Relaxed structures: LaNiAu2

Films of LaNiAu2 were cut with (001), (010) or (110) faces. Each has the bulk's composition, and bare surfaces. Indices refer to the conventional cell of the ordered crystal (Cmcm). The in-plane lattice was held at the bulk's, and all atoms relaxed.

LaNiAu2 (Cmcm), relaxed in PBEsol:
{"group": "Cmcm", "cell": {"a": 4.184, "b": 9.757, "c": 7.477}, "sites": [["Au", "8f", 0, 0.3541, 0.5564], ["La", "4c", 0, 0.0629, 0.75], ["Ni", "4c", 0, 0.2227, 0.25]]}

LaNiAu2 (Cmcm), relaxed in r2SCAN+rVV10:
{"group": "Cmcm", "cell": {"a": 4.201, "b": 9.844, "c": 7.5}, "sites": [["Au", "8f", 0, 0.3541, 0.5562], ["La", "4c", 0, 0.0637, 0.75], ["Ni", "4c", 0, 0.2214, 0.25]]}

The (001) surface of LaNiAu2 (Cmcm), 15.0 Å film, relaxed in r2SCAN:
16
Lattice="5.3844 0.013 0 -1.6633 3.8787 0 0 0 27.1091" pbc="T T F"
Au 3.165 1.357 6.553
La 0.613 0.263 7.874
Ni 1.762 3.051 7.914
Au 3.275 1.405 9.427
Au 0.518 2.518 10.183
Ni 2.002 0.858 11.679
La 3.153 3.648 11.68
Au 0.501 2.511 13.123
Au 3.22 1.381 13.986
La 0.568 0.244 15.429
Ni 1.719 3.033 15.43
Au 3.203 1.374 16.926
Au 0.446 2.487 17.682
Ni 1.959 0.84 19.196
La 3.108 3.629 19.235
Au 0.556 2.535 20.556

The (001) surface of LaNiAu2 (Cmcm), 15.0 Å film, relaxed in PBEsol:
16
Lattice="5.3082 -0.0001 0 -1.649 3.8455 0 0 0 27.1091" pbc="T T F"
Au 3.116 1.336 6.606
La 0.595 0.255 7.927
Ni 1.712 3.011 7.954
Au 3.225 1.383 9.454
Au 0.502 2.492 10.216
Ni 1.987 0.852 11.695
La 3.108 3.609 11.694
Au 0.485 2.484 13.126
Au 3.174 1.361 13.983
La 0.552 0.237 15.415
Ni 1.672 2.993 15.414
Au 3.157 1.354 16.893
Au 0.434 2.463 17.655
Ni 1.947 0.835 19.155
La 3.065 3.591 19.182
Au 0.543 2.509 20.503

The (001) surface of LaNiAu2 (Cmcm), 15.0 Å film, relaxed in r2SCAN+rVV10:
16
Lattice="5.3515 0.009 0 -1.6559 3.8616 0 0 0 27.1091" pbc="T T F"
Au 3.154 1.352 6.579
La 0.61 0.262 7.896
Ni 1.744 3.034 7.938
Au 3.256 1.396 9.445
Au 0.513 2.506 10.201
Ni 1.993 0.855 11.688
La 3.136 3.631 11.689
Au 0.495 2.498 13.126
Au 3.201 1.373 13.983
La 0.559 0.24 15.42
Ni 1.703 3.016 15.421
Au 3.182 1.365 16.908
Au 0.44 2.475 17.664
Ni 1.951 0.837 19.171
La 3.085 3.609 19.213
Au 0.542 2.518 20.53

The (010) surface of LaNiAu2 (Cmcm), 14.6 Å film, relaxed in r2SCAN:
24
Lattice="7.5428 0 0 0 4.2203 0 0 0 26.4082" pbc="T T F"
La 1.886 0 6.6
Au 4.231 2.11 7.275
Au 7.083 2.11 7.275
Ni 5.657 0 7.795
Ni 1.886 2.11 8.36
Au 0.413 0 9.318
Au 3.359 0 9.318
La 5.657 2.11 10.076
La 1.886 2.11 11.374
Au 4.186 0 12.182
Au 7.128 0 12.182
Ni 5.657 2.11 12.886
Ni 1.886 0 13.523
Au 0.415 2.11 14.226
Au 3.357 2.11 14.226
La 5.657 0 15.034
La 1.886 0 16.332
Au 4.184 2.11 17.09
Au 7.13 2.11 17.09
Ni 5.657 0 18.049
Ni 1.886 2.11 18.613
Au 0.46 0 19.133
Au 3.311 0 19.133
La 5.657 2.11 19.808

The (010) surface of LaNiAu2 (Cmcm), 14.6 Å film, relaxed in PBEsol:
24
Lattice="7.4767 0 0 0 4.1842 0 0 0 26.4082" pbc="T T F"
La 1.869 0 6.686
Au 4.193 2.092 7.376
Au 7.022 2.092 7.376
Ni 5.608 0 7.871
Ni 1.869 2.092 8.453
Au 0.407 0 9.371
Au 3.331 0 9.371
La 5.608 2.092 10.137
La 1.869 2.092 11.388
Au 4.151 0 12.195
Au 7.064 0 12.195
Ni 5.608 2.092 12.905
Ni 1.869 0 13.503
Au 0.413 2.092 14.213
Au 3.326 2.092 14.213
La 5.608 0 15.02
La 1.869 0 16.271
Au 4.146 2.092 17.037
Au 7.07 2.092 17.037
Ni 5.608 0 17.955
Ni 1.869 2.092 18.537
Au 0.454 0 19.032
Au 3.284 0 19.032
La 5.608 2.092 19.722

The (010) surface of LaNiAu2 (Cmcm), 14.6 Å film, relaxed in r2SCAN+rVV10:
24
Lattice="7.499 0 0 0 4.2017 0 0 0 26.4082" pbc="T T F"
La 1.875 0 6.621
Au 4.204 2.101 7.309
Au 7.044 2.101 7.309
Ni 5.624 0 7.818
Ni 1.875 2.101 8.403
Au 0.409 0 9.34
Au 3.341 0 9.34
La 5.624 2.101 10.103
La 1.875 2.101 11.379
Au 4.161 0 12.186
Au 7.088 0 12.186
Ni 5.624 2.101 12.888
Ni 1.875 0 13.52
Au 0.412 2.101 14.222
Au 3.338 2.101 14.222
La 5.624 0 15.029
La 1.875 0 16.306
Au 4.158 2.101 17.069
Au 7.09 2.101 17.069
Ni 5.624 0 18.005
Ni 1.875 2.101 18.59
Au 0.455 0 19.099
Au 3.295 0 19.099
La 5.624 2.101 19.787

The (110) surface of LaNiAu2 (Cmcm), 11.5 Å film, relaxed in r2SCAN:
24
Lattice="7.5428 0 0 0 5.3844 0 0 0 23.4143" pbc="T T F"
Au 4.208 4.904 6.556
Au 7.106 4.904 6.556
Ni 1.886 4.033 7.056
La 5.657 2.316 7.605
La 1.886 1.081 8.131
Ni 5.657 5.133 8.674
Au 0.411 3.769 9.225
Au 3.36 3.769 9.225
Au 4.204 1.16 10.34
Au 7.11 1.16 10.34
Ni 1.886 5.381 10.816
La 5.657 3.911 11.473
La 1.886 2.779 11.941
Ni 5.657 1.31 12.598
Au 0.433 0.147 13.074
Au 3.339 0.147 13.074
Au 4.182 2.922 14.189
Au 7.132 2.922 14.189
Ni 1.886 1.558 14.74
La 5.657 0.225 15.283
La 1.886 4.375 15.81
Ni 5.657 2.658 16.359
Au 0.437 1.787 16.858
Au 3.335 1.787 16.858

The (110) surface of LaNiAu2 (Cmcm), 11.5 Å film, relaxed in PBEsol:
24
Lattice="7.4767 0 0 0 5.3082 0 0 0 23.4143" pbc="T T F"
Au 4.178 4.793 6.613
Au 7.037 4.793 6.613
Ni 1.869 3.914 7.087
La 5.608 2.249 7.65
La 1.869 1.077 8.139
Ni 5.608 5.003 8.731
Au 0.414 3.718 9.254
Au 3.325 3.718 9.254
Au 4.167 1.145 10.348
Au 7.049 1.145 10.348
Ni 1.869 0.009 10.824
La 5.608 3.845 11.481
La 1.869 2.751 11.933
Ni 5.608 1.279 12.59
Au 0.428 0.143 13.066
Au 3.31 0.143 13.066
Au 4.152 2.878 14.161
Au 7.063 2.878 14.161
Ni 1.869 1.593 14.683
La 5.608 0.211 15.276
La 1.869 4.347 15.764
Ni 5.608 2.682 16.328
Au 0.44 1.803 16.801
Au 3.299 1.803 16.801

The (110) surface of LaNiAu2 (Cmcm), 11.5 Å film, relaxed in r2SCAN+rVV10:
24
Lattice="7.499 0 0 0 5.3515 0 0 0 23.4143" pbc="T T F"
Au 4.176 4.863 6.578
Au 7.072 4.863 6.578
Ni 1.875 3.945 7.072
La 5.624 2.293 7.611
La 1.875 1.084 8.129
Ni 5.624 5.087 8.69
Au 0.409 3.752 9.243
Au 3.341 3.752 9.243
Au 4.178 1.154 10.342
Au 7.07 1.154 10.342
Ni 1.875 0 10.823
La 5.624 3.883 11.475
La 1.875 2.767 11.94
Ni 5.624 1.298 12.591
Au 0.429 0.144 13.072
Au 3.321 0.144 13.072
Au 4.158 2.898 14.172
Au 7.09 2.898 14.172
Ni 1.875 1.563 14.725
La 5.624 0.214 15.285
La 1.875 4.357 15.804
Ni 5.624 2.705 16.342
Au 0.427 1.787 16.836
Au 3.323 1.787 16.836
